Relaxed point defects in ZnBeSe2 (Pna21)

Each is one defect in a periodic cell, named by the atoms that it adds and removes. Nearby atoms may have rearranged, and its site needn't be the most stable one. Unless it was free, the lattice is the bulk crystal's, which may come from another functional.

Zn in place of one Se atom (Be16Se31Zn17, charge +2), loosely relaxed in r2SCAN:
64
Lattice="-6.5852 -7.6503 6.2827 6.5852 -7.6503 6.2827 -6.5852 7.6503 6.2827" pbc="T T T"
Se 0.652 -2.761 2.45
Be -0.511 -0.979 3.147
Se -3.704 -2.971 5.388
Se -0.439 -0.847 5.383
Se -3.926 -6.586 5.59
Se 2.652 -6.58 5.615
Se -0.639 -4.884 5.595
Se -3.935 1.074 5.603
Zn -6.022 -2.906 5.879
Be -6.052 -6.707 6.261
Be 0.523 -6.664 6.289
Be -2.765 -4.798 6.26
Be 3.786 -4.769 6.268
Zn 0.578 -2.873 6.298
Zn -2.699 -0.922 6.26
Be -6.065 0.972 6.267
Be -2.797 2.878 6.286
Zn -6.011 4.772 6.297
Se -6.101 -6.825 8.512
Se 0.45 -6.795 8.524
Se -2.851 -4.696 8.516
Se 3.71 -4.649 8.516
Se -6.111 0.829 8.526
Se -2.855 2.976 8.525
Se 0.657 -10.408 8.722
Se -2.648 -8.715 8.743
Se 3.946 -8.699 8.74
Se 0.633 -2.762 8.741
Se -2.646 -1.04 8.716
Zn -5.923 -2.736 8.769
Be -3.803 -10.515 9.421
Be 2.802 -10.508 9.395
Be -0.513 -8.605 9.392
Zn 2.702 -6.711 9.446
Zn -0.55 -4.784 9.447
Be -0.48 -0.951 9.43
Zn -7.16 2.906 9.439
Zn -3.855 -6.723 9.473
Zn -7.34 -5.054 9.497
Be -3.367 -2.892 9.544
Zn -3.849 0.974 9.483
Be -7.359 -0.589 9.555
Se -3.747 -10.627 11.663
Se -0.467 -8.474 11.667
Se -10.332 -2.975 11.678
Se -3.728 -2.965 11.679
Se -7.04 -0.837 11.679
Se -0.442 -0.849 11.666
Se -0.658 -12.57 11.877
Se -3.935 -6.581 11.891
Se -7.223 -4.883 11.881
Se -0.644 -4.891 11.884
Zn -2.74 -8.607 12.546
Be -6.061 -6.704 12.562
Be -2.769 -4.803 12.574
Zn -6.012 -2.879 12.566
Zn -9.331 -0.958 12.595
Zn -2.692 -0.917 12.591
Se -6.149 -6.801 14.803
Se -2.833 -4.675 14.807
Se -2.691 -8.718 15.002
Be -3.834 -10.513 15.741
Zn -3.905 -6.664 15.714
Zn -7.176 -4.773 15.677

Zn in place of one Se atom (Be16Se31Zn17, charge -2), relaxed in r2SCAN:
64
Lattice="-6.5852 -7.6503 6.2827 6.5852 -7.6503 6.2827 -6.5852 7.6503 6.2827" pbc="T T T"
Se 0.639 -2.808 2.455
Be -0.467 -0.917 3.105
Se -3.765 -3.006 5.369
Se -0.428 -0.845 5.366
Se -3.951 -6.573 5.621
Se 2.614 -6.644 5.582
Se -0.626 -4.903 5.6
Se -3.919 1.021 5.633
Be 3.766 -4.841 6.232
Be -2.711 2.853 6.242
Be -6.091 -6.731 6.336
Be 0.497 -6.7 6.323
Be -2.779 -4.756 6.285
Zn 0.585 -2.868 6.274
Zn -2.701 -1.034 6.291
Be -6.077 0.839 6.283
Zn -5.982 4.724 6.292
Zn -6.156 -3.124 6.602
Se -6.203 -6.728 8.535
Se -2.807 -4.654 8.54
Se 3.648 -4.689 8.465
Se -2.889 2.961 8.498
Se 0.492 -6.839 8.562
Se -6.149 0.607 8.555
Se 0.66 -10.436 8.718
Se 3.964 -8.727 8.738
Se 0.602 -2.78 8.731
Se -2.448 -1.006 8.74
Se -2.675 -8.701 8.767
Zn -5.505 -2.344 8.751
Zn -7.503 -3.459 9.019
Be -3.812 -10.521 9.406
Be 2.817 -10.536 9.441
Be -0.516 -8.637 9.431
Zn -3.966 -6.649 9.388
Zn -0.582 -4.835 9.448
Be -0.39 -0.898 9.418
Zn -3.857 0.873 9.411
Zn -7.101 2.756 9.427
Zn 2.762 -6.736 9.482
Be -3.557 -2.749 9.494
Be -7.328 -1.162 9.64
Se -3.739 -10.643 11.649
Se -10.321 -2.998 11.641
Se -0.437 -8.59 11.654
Se -7.228 -4.873 11.735
Se -3.667 -3.002 11.72
Se -0.399 -0.895 11.673
Se -0.728 -12.682 11.778
Se -7.085 -0.844 11.802
Se -3.923 -6.583 11.856
Se -0.605 -4.958 11.905
Be -6.084 -6.627 12.495
Zn -6.008 -2.945 12.526
Zn -2.688 -8.597 12.551
Be -2.741 -4.813 12.585
Zn -9.354 -0.954 12.614
Zn -2.677 -0.971 12.58
Se -6.112 -6.733 14.755
Se -2.786 -4.695 14.825
Se -2.801 -8.659 15.028
Be -3.879 -10.528 15.659
Zn -3.928 -6.627 15.749
Zn -7.206 -4.77 15.673

Zn in place of one Se atom (Be16Se31Zn17, charge -4), relaxed in r2SCAN:
64
Lattice="-6.5852 -7.6503 6.2827 6.5852 -7.6503 6.2827 -6.5852 7.6503 6.2827" pbc="T T T"
Se 0.673 -2.664 2.461
Be -0.488 -0.885 3.151
Se -3.745 -2.978 5.36
Se -0.412 -0.849 5.405
Se -3.954 -6.539 5.629
Se -0.611 -4.85 5.625
Se -3.949 1.042 5.66
Be 3.8 -4.862 6.215
Be 0.531 -6.7 6.321
Be -6.093 -6.63 6.293
Be -2.762 -4.737 6.285
Zn 0.609 -2.856 6.318
Zn -2.707 -1 6.317
Be -6.103 0.951 6.291
Zn -5.97 4.801 6.294
Be -2.772 2.856 6.417
Zn -6.022 -2.896 6.594
Se -6.159 -6.728 8.538
Se -2.764 -4.709 8.532
Se 3.785 -4.694 8.486
Se -6.274 1.028 8.491
Se 0.649 -10.354 8.645
Se 0.515 -6.792 8.559
Se -2.938 2.939 8.6
Se -2.393 -1.122 8.704
Se -2.657 -8.684 8.795
Se 3.96 -8.683 8.778
Se 0.716 -2.765 8.771
Zn -5.805 -2.493 8.828
Be -3.761 -10.532 9.411
Be 2.702 -10.485 9.425
Be -0.464 -8.629 9.425
Zn -3.896 -6.661 9.439
Zn -0.538 -4.788 9.436
Zn -6.994 -4.455 9.361
Be -3.674 -2.872 9.424
Be -7.197 -0.851 9.416
Be -0.372 -0.907 9.439
Zn 2.769 -6.658 9.499
Zn -7.151 3.004 9.458
Zn -4.673 -0.534 9.598
Zn -6.034 -2.94 11.138
Se -0.446 -8.488 11.646
Se -3.724 -10.637 11.681
Se -10.289 -2.984 11.681
Se -3.589 -2.998 11.733
Se -0.412 -0.819 11.695
Se -7.161 -0.734 11.735
Se -0.664 -12.53 11.823
Se -3.993 0.962 11.765
Se -3.932 -6.57 11.905
Se -0.605 -4.867 11.882
Se -7.311 -4.995 11.952
Zn -2.668 -8.596 12.592
Be -6.089 -6.664 12.61
Be -2.735 -4.782 12.62
Zn -2.721 -0.931 12.615
Zn -9.346 -0.921 12.65
Se -6.121 -6.712 14.846
Se -2.844 -4.634 14.853
Se -2.735 -8.665 15.037
Zn -7.235 -4.616 15.639
Be -3.747 -10.54 15.694
Zn -3.889 -6.654 15.745

Zn in place of one Se atom (Be16Se31Zn17, charge -1, atomic moments summing to 0.5 μB), relaxed in r2SCAN:
64
Lattice="-6.5852 -7.6503 6.2827 6.5852 -7.6503 6.2827 -6.5852 7.6503 6.2827" pbc="T T T"
Se 0.632 -2.809 2.457
Be -0.469 -0.909 3.091
Se -3.65 -2.999 5.306
Se -0.419 -0.842 5.356
Se -3.943 -6.579 5.604
Se 2.66 -6.61 5.602
Se -0.611 -4.914 5.576
Se -3.927 1.031 5.624
Be -6.077 -6.696 6.345
Be 0.529 -6.686 6.308
Be -2.75 -4.79 6.259
Be 3.821 -4.786 6.271
Zn -5.922 -2.919 6.303
Zn 0.577 -2.876 6.267
Zn -2.678 -0.989 6.278
Be -6.076 0.859 6.287
Be -2.772 2.857 6.286
Zn -6.011 4.753 6.299
Se 0.499 -6.829 8.544
Se -6.195 -6.704 8.548
Se -2.807 -4.705 8.512
Se 3.71 -4.656 8.512
Se -2.888 2.948 8.529
Zn -5.657 -2.527 8.596
Se -6.168 0.57 8.553
Se 0.668 -10.437 8.745
Se 3.966 -8.71 8.715
Se 0.58 -2.785 8.724
Se -2.553 -1.039 8.73
Se -2.67 -8.725 8.75
Be -3.82 -10.532 9.415
Be 2.843 -10.527 9.385
Be -0.514 -8.624 9.396
Zn -3.957 -6.7 9.389
Zn -0.577 -4.839 9.445
Be -3.592 -2.854 9.429
Be -0.458 -0.928 9.416
Zn -3.898 0.894 9.436
Zn -7.117 2.746 9.405
Zn 2.774 -6.702 9.459
Be -7.369 -1.196 9.602
Zn -7.508 -3.634 9.651
Se -0.457 -8.538 11.619
Se -3.74 -10.635 11.662
Se -10.338 -2.99 11.651
Se -3.71 -2.995 11.669
Se -0.409 -0.858 11.665
Se -7.066 -0.837 11.77
Se -0.644 -12.559 11.86
Se -3.929 -6.583 11.852
Se -7.246 -4.863 11.852
Se -0.612 -4.941 11.9
Zn -2.705 -8.597 12.545
Be -6.065 -6.669 12.511
Be -2.756 -4.806 12.551
Zn -6.001 -2.891 12.591
Zn -9.348 -0.955 12.605
Zn -2.678 -0.973 12.561
Se -6.15 -6.761 14.77
Se -2.801 -4.703 14.788
Se -2.809 -8.683 15.012
Be -3.903 -10.535 15.66
Zn -3.935 -6.64 15.729
Zn -7.198 -4.777 15.723

Zn in place of one Se atom (Be16Se31Zn17, charge -3, atomic moments summing to 0.5 μB), relaxed in r2SCAN:
64
Lattice="-6.5852 -7.6503 6.2827 6.5852 -7.6503 6.2827 -6.5852 7.6503 6.2827" pbc="T T T"
Se 0.671 -2.667 2.456
Be -0.492 -0.885 3.152
Se -3.753 -2.98 5.359
Se -0.418 -0.857 5.403
Se -3.943 -6.557 5.626
Se -0.625 -4.861 5.634
Se -3.958 1.048 5.646
Be 3.811 -4.855 6.206
Be 0.534 -6.7 6.319
Be -6.094 -6.63 6.287
Be -2.78 -4.738 6.283
Zn 0.604 -2.862 6.316
Zn -2.718 -0.988 6.283
Be -6.107 0.943 6.268
Zn -5.978 4.797 6.295
Be -2.786 2.852 6.423
Zn -6.02 -2.881 6.55
Se -6.159 -6.72 8.54
Se -2.829 -4.658 8.538
Se 3.776 -4.708 8.488
Se -6.247 1.027 8.488
Se 0.651 -10.359 8.627
Se 0.477 -6.769 8.557
Se -2.926 2.937 8.603
Se -2.384 -1.057 8.686
Se -2.649 -8.677 8.788
Se 3.952 -8.689 8.781
Se 0.714 -2.756 8.768
Zn -5.804 -2.527 8.827
Be -3.758 -10.531 9.403
Be 2.696 -10.491 9.419
Be -0.459 -8.634 9.414
Zn -3.895 -6.665 9.441
Zn -0.571 -4.756 9.432
Zn -7.048 -4.516 9.402
Zn 2.744 -6.671 9.488
Be -3.568 -2.764 9.485
Be -0.355 -0.897 9.452
Be -7.188 -0.736 9.477
Zn -7.143 3.015 9.478
Zn -4.633 -0.498 9.597
Zn -6.071 -2.979 11.194
Se -0.448 -8.499 11.642
Se -3.733 -10.645 11.673
Se -10.3 -2.995 11.677
Se -3.621 -2.991 11.728
Se -7.149 -0.761 11.728
Se -0.423 -0.823 11.701
Se -0.657 -12.528 11.818
Se -3.996 0.964 11.766
Se -3.924 -6.583 11.903
Se -0.619 -4.87 11.878
Se -7.319 -5.026 11.965
Zn -2.672 -8.617 12.571
Be -6.074 -6.69 12.618
Be -2.743 -4.793 12.612
Zn -9.359 -0.945 12.646
Zn -2.73 -0.918 12.629
Se -2.825 -4.635 14.848
Se -6.074 -6.728 14.855
Se -2.683 -8.702 15.026
Zn -7.217 -4.629 15.63
Be -3.748 -10.555 15.698
Zn -3.837 -6.667 15.745

Be in place of one Se atom (Be17Se31Zn16, charge +2), relaxed in r2SCAN:
64
Lattice="-6.5852 -7.6503 6.2827 6.5852 -7.6503 6.2827 -6.5852 7.6503 6.2827" pbc="T T T"
Se 0.641 -2.757 2.417
Be -0.693 -1.296 3.251
Se -3.741 -2.949 5.338
Se -0.434 -0.824 5.383
Se -3.893 -6.593 5.594
Se 2.64 -6.589 5.574
Se -0.66 -4.875 5.55
Se -3.979 1.073 5.561
Be 0.494 -6.686 6.246
Zn -5.976 4.718 6.24
Be 3.81 -4.828 6.283
Be -2.784 -4.737 6.252
Zn 0.655 -2.971 6.311
Zn -5.994 -2.807 6.252
Zn -2.806 -0.912 6.281
Be -6.116 0.963 6.264
Be -2.817 2.824 6.256
Se 0.437 -6.79 8.487
Se -2.885 -4.657 8.488
Se 3.921 -4.743 8.528
Se -6.136 0.831 8.508
Se -2.859 2.999 8.491
Se 0.589 -10.363 8.703
Se 3.921 -8.682 8.701
Se -2.81 -8.576 8.746
Se -5.927 -2.772 8.695
Se 0.68 -2.82 8.731
Se -2.626 -1.048 8.7
Zn -4.276 -6.527 9.192
Zn -6.828 -4.999 9.186
Be -3.803 -10.477 9.396
Be 2.738 -10.497 9.385
Be -0.602 -8.542 9.379
Zn 2.691 -6.654 9.403
Zn -0.617 -4.807 9.413
Be -3.799 -2.831 9.363
Be -7.111 -0.977 9.399
Be -0.51 -1.037 9.419
Zn -3.866 0.962 9.413
Zn -7.192 2.845 9.387
Be -6.051 -6.596 10.7
Se -3.718 -10.663 11.64
Se -0.49 -8.474 11.625
Se -10.295 -3.008 11.635
Se -3.738 -2.949 11.619
Se -7.056 -0.85 11.642
Se -0.444 -0.893 11.666
Se -0.63 -12.509 11.873
Se -4.016 -6.595 11.876
Se -7.176 -4.943 11.881
Se -0.686 -4.896 11.854
Be 0.55 -14.304 11.961
Be -2.811 -4.728 12.53
Zn -5.967 -2.824 12.546
Zn -2.726 -0.932 12.533
Zn -2.72 -8.66 12.552
Zn -9.293 -1.009 12.594
Be -6.023 -6.607 12.872
Se -2.881 -4.656 14.773
Se -2.647 -8.733 14.988
Se -6.136 -6.81 14.973
Be -3.725 -10.574 15.675
Zn -3.792 -6.711 15.698
Zn -7.203 -4.706 15.693

Be in place of one Se atom (Be17Se31Zn16, charge +4), relaxed in r2SCAN:
64
Lattice="-6.5852 -7.6503 6.2827 6.5852 -7.6503 6.2827 -6.5852 7.6503 6.2827" pbc="T T T"
Se 0.672 -2.769 2.405
Be -0.469 -0.987 3.1
Se -3.656 -2.963 5.274
Se -0.395 -0.815 5.33
Se -3.922 -6.524 5.508
Se -0.599 -4.911 5.533
Se -3.911 1.037 5.52
Se 2.69 -6.589 5.561
Be -6.043 -6.711 6.2
Be 0.566 -6.68 6.244
Be -2.717 -4.771 6.189
Be 3.81 -4.764 6.202
Zn 0.596 -2.873 6.247
Zn -2.647 -0.938 6.193
Be -6.047 0.975 6.197
Be -2.816 2.791 6.186
Zn -6.017 4.773 6.264
Se -2.829 -4.671 8.445
Se -6.087 -6.831 8.451
Se 0.467 -6.787 8.458
Se 3.727 -4.655 8.455
Se -6.089 0.799 8.462
Se -2.843 2.94 8.498
Se -2.581 -1.059 8.649
Se -2.638 -8.706 8.674
Se 3.988 -8.695 8.668
Se 0.692 -2.759 8.693
Be 2.973 -10.525 9.321
Be -0.472 -8.565 9.323
Be -3.833 -10.522 9.417
Zn 2.712 -6.724 9.355
Zn -3.904 -6.588 9.435
Zn -0.516 -4.765 9.381
Be -0.434 -0.962 9.37
Zn -7.102 2.88 9.384
Zn -7.415 -5.185 9.486
Be -3.265 -2.889 9.521
Be -7.343 -0.57 9.524
Zn -3.895 0.79 9.467
Se -3.724 -10.621 11.626
Se -0.428 -8.471 11.568
Se -10.289 -2.968 11.646
Se -3.767 -2.967 11.635
Se -6.932 -0.95 11.643
Se -0.404 -0.857 11.602
Se -0.626 -12.558 11.839
Se -3.879 -6.592 11.833
Se -0.615 -4.883 11.815
Se -7.107 -4.764 11.843
Zn 0.607 -10.551 11.931
Be -5.846 -2.851 12.347
Zn -9.332 -0.811 12.438
Zn -2.68 -8.621 12.492
Be -5.991 -6.697 12.527
Be -2.735 -4.796 12.51
Zn -2.647 -0.934 12.526
Zn -8.203 -2.917 13.547
Se -6.087 -6.817 14.741
Se -2.775 -4.687 14.733
Se -5.949 -2.774 14.741
Se -2.636 -8.722 14.951
Zn -3.846 -6.667 15.631
Be -3.777 -10.507 15.664
Zn -7.104 -4.866 15.683

Be in place of one Se atom (Be17Se31Zn16, charge -2), loosely relaxed in r2SCAN:
64
Lattice="-6.5852 -7.6503 6.2827 6.5852 -7.6503 6.2827 -6.5852 7.6503 6.2827" pbc="T T T"
Se 0.586 -2.864 2.481
Be -0.555 -1.014 3.15
Se -3.776 -2.961 5.342
Se -0.462 -0.855 5.406
Se -3.967 -6.595 5.607
Se 2.615 -6.565 5.63
Se -0.695 -4.917 5.628
Se -3.955 1.067 5.601
Be -2.87 -4.753 6.246
Be 0.452 -6.754 6.318
Be -6.112 -6.674 6.321
Be 3.807 -4.774 6.311
Zn 0.547 -2.895 6.29
Zn -2.747 -0.976 6.29
Be -6.091 0.929 6.256
Be -2.799 2.882 6.295
Zn -6.019 4.778 6.307
Zn -6.027 -2.677 6.637
Se -6.247 -6.88 8.542
Se -3.176 -4.534 8.506
Se -6.09 0.65 8.487
Se -2.845 3.03 8.547
Se 0.352 -6.747 8.569
Se 3.748 -4.676 8.556
Be -5.247 -3.449 8.57
Se -2.704 -8.683 8.733
Se 0.557 -2.773 8.745
Se 0.615 -10.399 8.762
Se 3.887 -8.706 8.769
Be -5.847 -1.618 8.813
Se -2.542 -0.92 8.757
Be -3.848 -10.496 9.429
Be 2.762 -10.523 9.422
Be -0.567 -8.598 9.439
Zn -4.006 -6.697 9.411
Zn 2.678 -6.653 9.437
Zn -0.752 -4.717 9.436
Zn -6.998 -4.431 9.388
Be -0.457 -0.894 9.441
Zn -3.873 1.026 9.453
Zn -7.181 2.706 9.459
Be -3.882 -2.406 9.646
Se -3.773 -10.624 11.67
Se -0.531 -8.481 11.655
Se -10.361 -2.97 11.665
Se -7.008 -0.868 11.652
Se -0.452 -0.838 11.689
Se -3.722 -2.934 11.79
Se -0.65 -12.49 11.922
Se -3.977 -6.554 11.864
Se -7.281 -4.888 11.904
Se -0.675 -4.888 11.885
Zn -9.236 -0.944 12.539
Zn -2.791 -8.583 12.637
Be -6.111 -6.653 12.572
Be -2.792 -4.783 12.595
Zn -6.06 -2.863 12.59
Zn -2.716 -0.903 12.625
Se -6.11 -6.757 14.823
Se -2.851 -4.714 14.836
Se -2.688 -8.789 15.015
Be -3.852 -10.526 15.663
Zn -3.839 -6.807 15.717
Zn -7.166 -4.761 15.793

Be in place of one Se atom (Be17Se31Zn16, charge -4), relaxed in r2SCAN:
64
Lattice="-6.5852 -7.6503 6.2827 6.5852 -7.6503 6.2827 -6.5852 7.6503 6.2827" pbc="T T T"
Se 0.641 -2.756 2.492
Be -0.518 -0.951 3.17
Se -3.781 -3.009 5.404
Se -0.447 -0.859 5.429
Se -3.955 -6.583 5.639
Se 2.622 -6.623 5.619
Se -0.636 -4.872 5.646
Se -3.947 1.026 5.66
Be -6.098 -6.694 6.307
Be 0.484 -6.702 6.34
Be -2.792 -4.762 6.313
Be 3.793 -4.828 6.294
Zn 0.57 -2.865 6.341
Zn -2.743 -1.03 6.342
Be -6.087 0.896 6.326
Be -2.73 2.828 6.327
Zn -5.996 4.757 6.314
Zn -6.062 -2.973 6.753
Se -6.17 -6.836 8.53
Se 3.724 -4.7 8.523
Se 0.474 -6.823 8.584
Se -2.81 -4.674 8.56
Se -6.177 0.86 8.571
Se -2.886 2.961 8.581
Se 0.647 -10.392 8.67
Se -2.671 -8.72 8.807
Se 3.929 -8.723 8.796
Se 0.649 -2.773 8.793
Be -5.808 -2.539 8.78
Se -2.577 -1.07 8.779
Zn -6.912 -4.37 8.992
Zn -3.917 -6.665 9.432
Be -3.883 -2.863 9.449
Be -0.483 -0.933 9.45
Zn -3.902 0.879 9.438
Be -3.815 -10.524 9.467
Be 2.694 -10.529 9.467
Be -0.476 -8.675 9.468
Zn 2.744 -6.68 9.492
Zn -0.586 -4.822 9.472
Be -7.069 -1.054 9.486
Zn -7.16 2.867 9.465
Zn -6.011 -2.942 10.812
Se -3.747 -10.632 11.713
Se -0.444 -8.533 11.688
Se -10.315 -2.995 11.699
Se -0.436 -0.863 11.702
Se -0.681 -12.581 11.838
Se -3.636 -2.999 11.753
Se -7.094 -0.778 11.768
Se -3.95 -6.589 11.903
Se -7.275 -4.943 11.936
Se -0.621 -4.925 11.931
Zn -2.669 -8.584 12.615
Be -6.123 -6.638 12.598
Be -2.774 -4.789 12.619
Zn -2.726 -0.984 12.631
Zn -9.295 -0.949 12.644
Se -6.134 -6.78 14.851
Se -2.846 -4.684 14.864
Se -2.671 -8.7 15.062
Be -3.777 -10.534 15.705
Zn -3.879 -6.718 15.75
Zn -7.142 -4.68 15.688

Be in place of one Se atom (Be17Se31Zn16, charge +1, atomic moments summing to 0.6 μB), loosely relaxed in r2SCAN:
64
Lattice="-6.5852 -7.6503 6.2827 6.5852 -7.6503 6.2827 -6.5852 7.6503 6.2827" pbc="T T T"
Se 0.685 -2.767 2.417
Se -2.513 -0.986 2.444
Be -0.354 -0.981 3.144
Se -3.728 -2.952 5.367
Se -0.446 -0.777 5.401
Se -3.904 -6.593 5.583
Se 2.636 -6.576 5.577
Se -0.665 -4.865 5.572
Se -3.971 1.085 5.566
Be 0.496 -6.674 6.258
Be -2.794 -4.751 6.298
Be 3.791 -4.798 6.278
Zn 0.628 -2.918 6.28
Zn -5.989 -2.819 6.297
Zn -2.798 -0.905 6.287
Be -6.111 0.971 6.26
Be -2.809 2.853 6.289
Zn -5.99 4.744 6.255
Se 0.454 -6.787 8.502
Se -2.977 -4.794 8.528
Se 3.803 -4.682 8.513
Se -6.145 0.844 8.506
Se -2.852 2.94 8.527
Se 0.692 -10.351 8.744
Se -2.644 -8.748 8.691
Se -5.976 -2.799 8.732
Se 0.618 -2.806 8.712
Se -2.66 -1.106 8.71
Zn -4.261 -6.934 9.123
Zn -7.051 -4.968 9.35
Be -3.776 -10.539 9.388
Be 2.85 -10.461 9.409
Be -0.51 -8.575 9.4
Zn 2.73 -6.677 9.401
Zn -0.678 -4.819 9.397
Be -3.842 -2.913 9.383
Be -7.114 -0.974 9.387
Be -0.537 -1.016 9.406
Zn -3.882 0.91 9.42
Zn -7.166 2.878 9.4
Be -6.054 -6.719 10.455
Se -3.729 -10.635 11.638
Se -0.486 -8.481 11.649
Se -10.326 -3.001 11.629
Se -3.749 -2.938 11.646
Se -7.045 -0.829 11.632
Se -0.463 -0.875 11.653
Se -4.039 -6.551 11.841
Se -0.638 -12.499 11.872
Se -0.686 -4.883 11.852
Be 0.536 -14.297 11.977
Se -7.227 -4.843 11.983
Zn -2.762 -8.591 12.528
Be -2.817 -4.729 12.534
Zn -9.286 -1.013 12.542
Zn -5.99 -2.804 12.589
Zn -2.735 -0.916 12.573
Be -6.073 -6.597 12.778
Se -2.848 -4.646 14.784
Se -6.146 -6.802 14.926
Se -2.668 -8.723 14.975
Be -3.802 -10.543 15.666
Zn -3.815 -6.699 15.678
Zn -7.168 -4.689 15.679

Be in place of one Se atom (Be17Se31Zn16, charge +3, atomic moments summing to 0.6 μB), relaxed in r2SCAN:
64
Lattice="-6.5852 -7.6503 6.2827 6.5852 -7.6503 6.2827 -6.5852 7.6503 6.2827" pbc="T T T"
Se 0.676 -2.777 2.391
Be -0.46 -0.989 3.085
Se -3.635 -2.961 5.305
Se -0.4 -0.837 5.323
Se -3.912 -6.539 5.509
Se -0.604 -4.909 5.533
Se -3.904 1.06 5.525
Se 2.69 -6.592 5.568
Be -6.036 -6.717 6.186
Be 0.564 -6.681 6.229
Be -2.722 -4.779 6.205
Be 3.814 -4.769 6.198
Zn 0.594 -2.879 6.242
Zn -2.655 -0.921 6.21
Be -6.044 0.98 6.189
Be -2.767 2.835 6.183
Zn -6.006 4.765 6.242
Se -6.069 -6.847 8.431
Se 3.731 -4.654 8.448
Se -6.082 0.808 8.447
Se 0.474 -6.788 8.453
Se -2.84 -4.668 8.465
Se -2.849 2.921 8.497
Se -2.649 -8.669 8.694
Se 4 -8.695 8.676
Se 0.675 -2.758 8.679
Se -2.599 -1.058 8.667
Be 2.938 -10.515 9.34
Be -0.463 -8.576 9.321
Be -3.817 -10.518 9.397
Zn 2.717 -6.723 9.362
Zn -0.52 -4.771 9.378
Be -0.448 -0.955 9.364
Zn -7.1 2.878 9.38
Zn -3.883 -6.623 9.451
Zn -7.41 -5.219 9.473
Be -3.275 -2.888 9.549
Be -7.344 -0.547 9.511
Zn -3.879 0.847 9.465
Se -3.721 -10.623 11.618
Se -0.424 -8.479 11.574
Se -10.318 -2.971 11.609
Se -6.929 -0.911 11.611
Se -0.42 -0.862 11.6
Se -3.82 -2.966 11.653
Se -0.624 -12.562 11.826
Se -0.634 -4.884 11.811
Se -7.097 -4.824 11.806
Zn 0.623 -10.562 11.91
Se -3.883 -6.585 11.85
Be -5.95 -2.866 12.402
Zn -9.314 -0.857 12.444
Zn -2.683 -8.617 12.486
Be -6 -6.709 12.505
Be -2.756 -4.781 12.522
Zn -2.669 -0.947 12.532
Zn -8.152 -2.891 13.585
Se -6.095 -6.813 14.735
Se -2.771 -4.681 14.747
Se -5.844 -2.768 14.818
Se -2.639 -8.724 14.943
Zn -3.849 -6.667 15.629
Be -3.798 -10.51 15.659
Zn -7.103 -4.83 15.654

Be in place of one Se atom (Be17Se31Zn16, charge -1, atomic moments summing to 0.6 μB), loosely relaxed in r2SCAN:
64
Lattice="-6.5852 -7.6503 6.2827 6.5852 -7.6503 6.2827 -6.5852 7.6503 6.2827" pbc="T T T"
Se 0.597 -2.823 2.468
Be -0.556 -0.989 3.151
Se -3.825 -2.957 5.384
Se -0.467 -0.86 5.396
Se -3.943 -6.595 5.597
Se 2.613 -6.581 5.604
Se -0.705 -4.918 5.647
Se -3.951 1.063 5.593
Be -2.769 2.878 6.239
Be -6.091 -6.72 6.286
Be 0.481 -6.733 6.302
Be 3.772 -4.788 6.26
Be -2.884 -4.731 6.278
Zn 0.561 -2.895 6.274
Zn -2.749 -0.975 6.284
Be -6.076 0.882 6.28
Zn -6.016 4.747 6.299
Zn -6.145 -2.964 6.583
Se -6.223 -6.855 8.514
Se 3.711 -4.675 8.5
Se -3.221 -4.454 8.545
Se -6.085 0.723 8.538
Se -2.83 3.062 8.486
Se 0.347 -6.757 8.56
Se -2.683 -8.654 8.705
Be -5.358 -3.223 8.659
Se 0.561 -2.775 8.727
Se 0.62 -10.408 8.774
Se 3.887 -8.7 8.783
Se -2.555 -0.897 8.752
Zn -7.081 -4.542 9.191
Be -3.833 -10.47 9.398
Be 2.759 -10.524 9.444
Zn -3.981 -6.662 9.417
Zn 2.667 -6.659 9.429
Zn -0.762 -4.714 9.432
Be -0.457 -0.901 9.418
Zn -3.839 1.077 9.423
Be -0.556 -8.611 9.46
Be -6.061 -1.342 9.513
Zn -7.17 2.761 9.475
Be -3.842 -2.364 9.718
Se -3.766 -10.62 11.641
Se -10.353 -2.98 11.64
Se -6.941 -0.92 11.621
Se -0.479 -8.566 11.704
Se -0.44 -0.871 11.669
Se -0.697 -12.595 11.844
Se -7.242 -4.887 11.802
Se -3.701 -2.936 11.828
Se -3.949 -6.572 11.866
Se -0.657 -4.932 11.885
Be -6.093 -6.664 12.536
Zn -9.262 -0.971 12.499
Zn -2.759 -8.602 12.629
Be -2.764 -4.802 12.605
Zn -6.03 -2.933 12.63
Zn -2.684 -0.893 12.64
Se -6.091 -6.771 14.79
Se -2.84 -4.698 14.843
Se -2.651 -8.793 15.019
Be -3.852 -10.514 15.648
Zn -3.813 -6.793 15.695
Zn -7.168 -4.785 15.715
